Relaxed point defects in InAs (P63mc)

Each is one defect in a periodic cell, named by the atoms that it adds and removes. Nearby atoms may have rearranged, and its site needn't be the most stable one. Unless it was free, the lattice is the bulk crystal's, which may come from another functional.

One interstitial Fe atom (As24FeIn24, charge +2, atomic moments summing to 3.6 μB), relaxed in r2SCAN+rVV10:
49
Lattice="8.5817 0 -7.0538 -4.2909 7.432 -7.0538 4.2909 7.432 7.0538" pbc="T T T"
Fe 4.345 7.463 -11.818
In 4.321 4.842 -10.444
As 4.25 4.925 -7.854
As 2.105 8.665 -7.854
As 6.417 8.655 -7.855
In 8.535 2.434 -7.112
In 2.103 6.178 -7.016
In 6.402 6.162 -7.022
In 4.261 9.895 -7.019
In 8.575 9.895 -7.038
As 8.604 2.449 -4.409
As 4.295 2.52 -4.418
As -2.156 6.229 -4.403
As 2.162 6.243 -4.39
As 6.455 6.199 -4.394
As 0.062 9.945 -4.414
As 4.352 9.936 -4.393
As 8.623 9.891 -4.414
As 6.526 13.675 -4.423
In 2.169 1.276 -3.532
In 0.098 4.928 -3.476
In 4.305 4.986 -3.504
In 8.626 5.041 -3.482
In 2.2 8.715 -3.497
In 6.483 8.678 -3.502
In 0.067 12.413 -3.529
In 4.267 12.39 -3.482
In 6.352 1.318 -3.39
In -2.001 8.751 -3.388
As 2.121 1.229 -0.9
As -0.041 4.94 -0.857
As 4.266 4.937 -0.877
As 8.552 4.924 -0.863
As 2.114 8.648 -0.875
As 10.682 8.642 -0.902
As 6.405 8.653 -0.878
As -0.015 12.354 -0.899
As 4.277 12.371 -0.861
In 10.714 6.163 -0.061
In 2.11 13.615 -0.054
In 4.23 2.476 0.013
In 2.121 6.169 -0.012
In 6.4 6.178 -0.012
In 4.256 9.875 -0.009
In 8.545 9.856 0.009
As 2.197 6.177 2.622
As 6.485 6.239 2.623
As 4.299 9.923 2.625
In 2.186 8.653 3.52

One interstitial Fe atom (As24FeIn24, charge +4, atomic moments summing to 2.4 μB), loosely relaxed in r2SCAN+rVV10:
49
Lattice="8.5817 0 -7.0538 -4.2909 7.432 -7.0538 4.2909 7.432 7.0538" pbc="T T T"
Fe 4.336 7.452 -11.822
As 4.254 4.934 -7.875
As 2.124 8.68 -7.879
As 6.423 8.662 -7.881
In 6.413 6.173 -7.05
In 2.12 6.2 -7.038
In 4.283 9.914 -7.044
As 8.597 2.428 -4.461
As 6.522 13.672 -4.462
As 4.288 2.512 -4.449
As -2.176 6.228 -4.445
As 2.138 6.235 -4.411
As 6.439 6.187 -4.419
As 0.049 9.936 -4.449
As 4.341 9.93 -4.413
As 8.607 9.89 -4.444
In 0.068 4.907 -3.512
In 4.279 4.973 -3.539
In 8.601 5.01 -3.521
In 2.18 8.703 -3.53
In 6.47 8.66 -3.534
In 4.258 12.378 -3.509
In 6.335 1.298 -3.416
In -2.014 8.74 -3.416
In 8.593 12.262 -3.408
As 2.132 1.238 -0.945
As 4.274 4.945 -0.906
As 8.568 4.936 -0.896
As -0.039 4.956 -0.893
As 2.121 8.662 -0.9
As 6.414 8.664 -0.904
As 10.695 8.659 -0.945
As -0.005 12.362 -0.941
As 4.29 12.391 -0.886
In -0.024 2.453 -0.11
In 2.134 6.182 -0.056
In 6.418 6.187 -0.056
In 10.736 6.182 -0.106
In 2.121 13.628 -0.096
In 4.246 2.482 -0.029
In 0.002 9.909 -0.02
In 4.27 9.898 -0.048
In 8.567 9.865 -0.024
As 2.175 6.161 2.585
As 6.478 6.225 2.586
As 4.283 9.909 2.591
In 4.336 4.97 3.478
In 2.163 8.629 3.476
In 6.444 8.69 3.473

One interstitial Fe atom (As24FeIn24, atomic moments summing to 2.1 μB), loosely relaxed in r2SCAN+rVV10:
49
Lattice="8.5817 0 -7.0538 -4.2909 7.432 -7.0538 4.2909 7.432 7.0538" pbc="T T T"
In 4.368 5.046 -10.612
In 2.245 8.675 -10.556
As 4.214 4.919 -7.972
As 6.3 8.616 -7.868
As 1.934 8.695 -7.915
In 8.298 2.5 -7.148
In 2.109 6.22 -7.067
In 6.353 6.11 -7.032
In 8.473 9.812 -7.023
In 4.115 9.88 -7.049
In 6.346 13.585 -7.034
In -0.327 9.728 -6.818
Fe -2.629 8.436 -5.734
As 8.669 2.458 -4.508
As 4.442 2.552 -4.461
As -2.094 6.317 -4.492
As 2.227 6.229 -4.414
As 6.489 6.213 -4.397
As 4.423 9.926 -4.424
As 8.674 9.976 -4.406
As 6.467 13.648 -4.407
As 0.313 10.057 -4.274
In 2.298 1.344 -3.63
In 0.041 5.035 -3.576
In 8.645 4.935 -3.549
In 4.348 4.987 -3.47
In 6.561 8.699 -3.525
In 4.346 12.389 -3.517
In 2.358 8.667 -3.439
In -1.815 8.869 -3.35
As 1.84 1.081 -1.004
As 8.505 4.911 -0.901
As -0.063 4.968 -0.926
As 6.311 8.589 -0.894
As 10.53 8.602 -0.937
As -0.146 12.274 -0.881
As 4.271 12.337 -0.882
As 4.213 4.77 -0.838
As 2.079 8.612 -0.828
In 2.039 13.407 -0.063
In 2.13 6.113 0.001
In 6.332 6.098 -0.003
In 4.21 9.869 0.035
In 8.424 9.871 -0.031
As 2.203 6.196 2.638
As 6.538 6.276 2.636
As 4.352 9.951 2.665
In 2.211 8.675 3.498
In 4.398 5.101 3.57

One interstitial Fe atom (As24FeIn24, charge -2, atomic moments summing to 2 μB), loosely relaxed in r2SCAN+rVV10:
49
Lattice="8.5817 0 -7.0538 -4.2909 7.432 -7.0538 4.2909 7.432 7.0538" pbc="T T T"
In 4.33 5.021 -10.592
In 2.227 8.693 -10.502
As 6.331 8.63 -8.03
As 4.235 4.904 -7.942
As 1.924 8.765 -7.882
In 8.375 2.615 -7.139
In 6.371 6.174 -7.07
In 2.149 6.276 -7.09
In 4.184 9.859 -7.084
In 8.443 9.763 -6.998
In -0.513 9.595 -6.769
Fe -2.658 8.361 -6.068
As 8.678 2.369 -4.506
As 4.41 2.574 -4.414
As 6.522 6.194 -4.417
As 2.199 6.274 -4.425
As -2.165 6.377 -4.398
As 4.428 9.894 -4.434
As 8.671 9.939 -4.374
As 6.449 13.661 -4.391
As 0.44 10.247 -4.265
In 8.679 4.865 -3.568
In -0.002 5.065 -3.599
In -1.723 8.959 -3.605
In 4.307 12.385 -3.574
In 2.297 1.394 -3.461
In 4.335 5.036 -3.474
In 6.557 8.675 -3.498
In 2.315 8.715 -3.408
As 1.061 0.599 -1.32
As 4.245 4.688 -0.86
As 8.564 4.917 -0.901
As -0.015 5.055 -0.928
As 6.303 8.553 -0.873
As 10.527 8.689 -0.86
As 4.36 12.302 -0.921
As 2.081 8.593 -0.792
As -0.053 12.239 -0.726
In 6.341 6.031 -0.021
In 2.239 6.103 0.042
In 10.715 6.202 0.02
In 4.209 9.86 0.039
In 8.382 9.856 0.024
In 2.213 13.4 0.022
As 6.557 6.351 2.591
As 2.25 6.189 2.697
As 4.35 9.977 2.653
In 2.242 8.677 3.573
In 4.489 5.232 3.758

One interstitial Fe atom (As24FeIn24, charge -4, atomic moments summing to 3.3 μB), loosely relaxed in r2SCAN+rVV10:
49
Lattice="8.5817 0 -7.0538 -4.2909 7.432 -7.0538 4.2909 7.432 7.0538" pbc="T T T"
In 4.354 5.014 -10.623
In 2.221 8.639 -10.59
As 6.235 8.603 -8.079
As 4.191 4.89 -7.957
As 1.904 8.701 -7.962
In 2.056 6.221 -7.127
In 6.372 13.519 -7.072
In 8.242 2.527 -7.031
In 6.31 6.218 -7.034
In 8.345 9.703 -6.982
In 4.142 9.779 -6.922
In -0.389 9.711 -6.661
Fe -2.499 8.508 -5.688
As 1.544 10.84 -5.237
As 2.158 6.271 -4.473
As 8.702 2.375 -4.428
As 4.463 2.644 -4.449
As 6.549 6.242 -4.384
As -2.146 6.427 -4.385
As 8.693 9.922 -4.359
As 6.416 13.581 -4.424
As 4.341 9.766 -4.262
In -0.018 5.07 -3.585
In -1.131 9.312 -3.588
In 4.204 12.327 -3.598
In 8.644 4.859 -3.514
In 4.326 5.127 -3.52
In 1.785 8.761 -3.523
In 0.048 12.192 -3.537
In 2.359 1.486 -3.43
In 6.557 8.713 -3.412
As 1.473 0.864 -1.033
As 4.12 4.756 -0.928
As -0.124 4.972 -0.913
As 10.502 8.585 -0.9
As -0.102 12.175 -0.869
As 4.252 12.282 -0.92
As 8.486 4.836 -0.846
As 6.314 8.423 -0.788
As 2.032 8.653 -0.83
In 2.092 6.146 -0.02
In 4.236 9.813 0.039
In 8.361 9.83 0.002
In 2.054 13.334 0.056
In 6.277 5.835 0.237
As 2.212 6.14 2.647
As 4.391 9.984 2.686
As 6.442 6.45 2.824
In 2.279 8.631 3.525

One interstitial Fe atom (As24FeIn24, charge -3, atomic moments summing to 1.5 μB), loosely relaxed in r2SCAN+rVV10:
49
Lattice="8.5817 0 -7.0538 -4.2909 7.432 -7.0538 4.2909 7.432 7.0538" pbc="T T T"
In 4.358 5.053 -10.608
In 2.18 8.617 -10.546
As 6.254 8.551 -8.09
As 4.202 4.859 -7.941
As 1.921 8.66 -7.921
In 8.311 2.49 -7.153
In 2.076 6.175 -7.091
In 6.354 13.502 -7.056
In 6.312 6.176 -7.009
In 4.17 9.768 -6.984
In 8.317 9.752 -7.026
In -0.375 9.697 -6.732
Fe -2.451 8.47 -5.744
As 1.37 10.642 -4.988
As 8.604 2.298 -4.551
As 4.412 2.596 -4.422
As 2.137 6.21 -4.43
As 6.535 6.183 -4.367
As 8.69 9.96 -4.399
As 6.39 13.58 -4.407
As 4.528 9.828 -4.343
As -2.191 6.631 -4.172
In 2.26 1.441 -3.564
In 8.643 4.77 -3.558
In -0.125 5.076 -3.608
In -1.545 9.737 -3.59
In 4.32 5.068 -3.485
In 2.255 8.694 -3.526
In 4.211 12.342 -3.543
In 6.642 8.651 -3.43
In 0.039 12.303 -3.441
As 1.714 0.951 -1.027
As 4.166 4.755 -0.877
As 8.488 4.817 -0.881
As -0.127 4.96 -0.934
As 1.987 8.624 -0.88
As 10.524 8.555 -0.925
As 4.216 12.303 -0.867
As 6.314 8.477 -0.815
As -0.042 12.257 -0.794
In 2.088 6.114 -0.04
In 4.183 9.81 -0.01
In 8.409 9.815 0.014
In 6.317 5.945 0.135
In 2.095 13.395 0.258
As 2.186 6.132 2.622
As 4.306 9.973 2.638
As 6.438 6.378 2.742
In 2.207 8.616 3.493

One interstitial Fe atom (As24FeIn24, charge -1, atomic moments summing to 1.4 μB), loosely relaxed in r2SCAN+rVV10:
49
Lattice="8.5817 0 -7.0538 -4.2909 7.432 -7.0538 4.2909 7.432 7.0538" pbc="T T T"
In 4.324 5.047 -10.583
In 2.233 8.68 -10.499
As 4.209 4.917 -7.942
As 6.321 8.633 -7.946
As 1.915 8.714 -7.87
In 8.353 2.526 -7.128
In 2.104 6.232 -7.051
In 4.143 9.864 -7.061
In 6.355 6.145 -7.049
In 8.469 9.813 -7.022
In -0.418 9.683 -6.795
Fe -2.544 8.439 -5.88
As 8.668 2.38 -4.499
As 4.445 2.562 -4.449
As 2.183 6.236 -4.398
As 6.493 6.202 -4.403
As -2.178 6.377 -4.446
As 4.438 9.908 -4.426
As 8.674 9.972 -4.397
As 6.432 13.658 -4.392
As 0.414 10.15 -4.27
In 2.288 1.38 -3.64
In 8.637 4.868 -3.573
In -0.037 5.063 -3.588
In 4.326 5.002 -3.477
In 6.571 8.687 -3.513
In -1.749 8.95 -3.459
In 4.309 12.386 -3.537
In 2.361 8.677 -3.416
As 1.665 0.93 -1.137
As 4.217 4.732 -0.851
As 8.526 4.903 -0.909
As -0.067 4.985 -0.927
As 6.337 8.568 -0.883
As 10.562 8.628 -0.917
As 4.297 12.308 -0.894
As 2.083 8.596 -0.804
As -0.11 12.292 -0.82
In 2.153 6.094 0.009
In 6.334 6.057 -0.019
In 10.651 6.172 0.031
In 4.225 9.846 0.026
In 8.446 9.864 -0.014
In 2.108 13.386 -0.003
As 6.53 6.308 2.609
As 2.198 6.179 2.656
As 4.332 9.973 2.651
In 2.213 8.666 3.51
In 4.419 5.155 3.635

One interstitial Fe atom (As24FeIn24, charge +1, atomic moments summing to 2.8 μB), loosely relaxed in r2SCAN+rVV10:
49
Lattice="8.5817 0 -7.0538 -4.2909 7.432 -7.0538 4.2909 7.432 7.0538" pbc="T T T"
Fe 4.324 7.479 -11.562
In 4.323 4.899 -10.491
As 4.257 4.935 -7.883
As 2.113 8.66 -7.88
As 6.435 8.657 -7.851
In 6.424 13.595 -7.081
In 2.106 6.176 -7.018
In 6.402 6.162 -7.011
In 4.266 9.885 -7.017
In 8.583 9.91 -7.026
As 4.327 2.529 -4.423
As 8.66 2.472 -4.431
As 2.131 6.216 -4.387
As 6.438 6.22 -4.383
As -2.123 6.282 -4.448
As 0.074 9.948 -4.419
As 4.341 9.929 -4.387
As 8.641 9.913 -4.4
As 6.446 13.616 -4.42
In 2.19 1.283 -3.568
In 0.016 4.933 -3.493
In 4.291 4.996 -3.502
In 8.583 4.994 -3.483
In 2.197 8.693 -3.508
In 6.493 8.699 -3.505
In 4.274 12.392 -3.483
In 6.386 1.278 -3.435
In -1.989 8.769 -3.391
As 2.131 1.231 -0.936
As -0.05 4.929 -0.866
As 4.259 4.935 -0.872
As 8.557 4.919 -0.859
As 2.114 8.644 -0.877
As 10.702 8.638 -0.902
As 6.42 8.651 -0.874
As -0.018 12.362 -0.908
As 4.275 12.366 -0.861
In 2.112 13.625 -0.067
In -0.021 2.426 -0.049
In 4.237 2.461 0.006
In 2.105 6.162 -0.005
In 6.406 6.168 -0.007
In 4.26 9.871 -0.012
In 8.567 9.869 -0.001
As 2.155 6.169 2.633
As 6.472 6.234 2.628
As 4.306 9.911 2.622
In 4.334 4.989 3.509
In 2.194 8.642 3.518

One interstitial Fe atom (As24FeIn24, charge +3, atomic moments summing to 3 μB), loosely relaxed in r2SCAN+rVV10:
49
Lattice="8.5817 0 -7.0538 -4.2909 7.432 -7.0538 4.2909 7.432 7.0538" pbc="T T T"
Fe 4.338 7.457 -11.795
As 2.124 8.676 -7.852
As 6.431 8.663 -7.854
As 4.26 4.934 -7.85
In 2.12 6.193 -7.008
In 6.419 6.175 -7.012
In 4.285 9.911 -7.01
As 8.598 2.432 -4.422
As 4.289 2.515 -4.421
As -2.174 6.228 -4.413
As 2.142 6.233 -4.389
As 6.442 6.189 -4.392
As 0.055 9.937 -4.42
As 4.343 9.925 -4.391
As 8.611 9.888 -4.418
As 6.524 13.672 -4.429
In 2.153 1.262 -3.539
In 0.069 4.91 -3.477
In 4.281 4.978 -3.499
In 8.604 5.018 -3.476
In 2.18 8.7 -3.491
In 6.47 8.664 -3.495
In 0.045 12.402 -3.532
In 4.247 12.373 -3.477
In 6.33 1.3 -3.38
In -2.01 8.743 -3.382
In 8.589 12.262 -3.378
As 2.136 1.238 -0.913
As 4.273 4.946 -0.879
As 8.566 4.934 -0.863
As -0.034 4.951 -0.863
As 2.127 8.66 -0.874
As 6.421 8.66 -0.877
As 10.696 8.656 -0.911
As -0.003 12.364 -0.908
As 4.29 12.384 -0.862
In -0.022 2.449 -0.065
In 10.735 6.182 -0.065
In 2.126 13.629 -0.059
In 4.249 2.486 0.011
In 2.135 6.184 -0.011
In 6.416 6.188 -0.01
In 0.012 9.913 0.017
In 4.278 9.892 -0.007
In 8.568 9.866 0.014
As 2.178 6.164 2.617
As 6.475 6.228 2.617
As 4.286 9.911 2.62
In 2.164 8.633 3.518
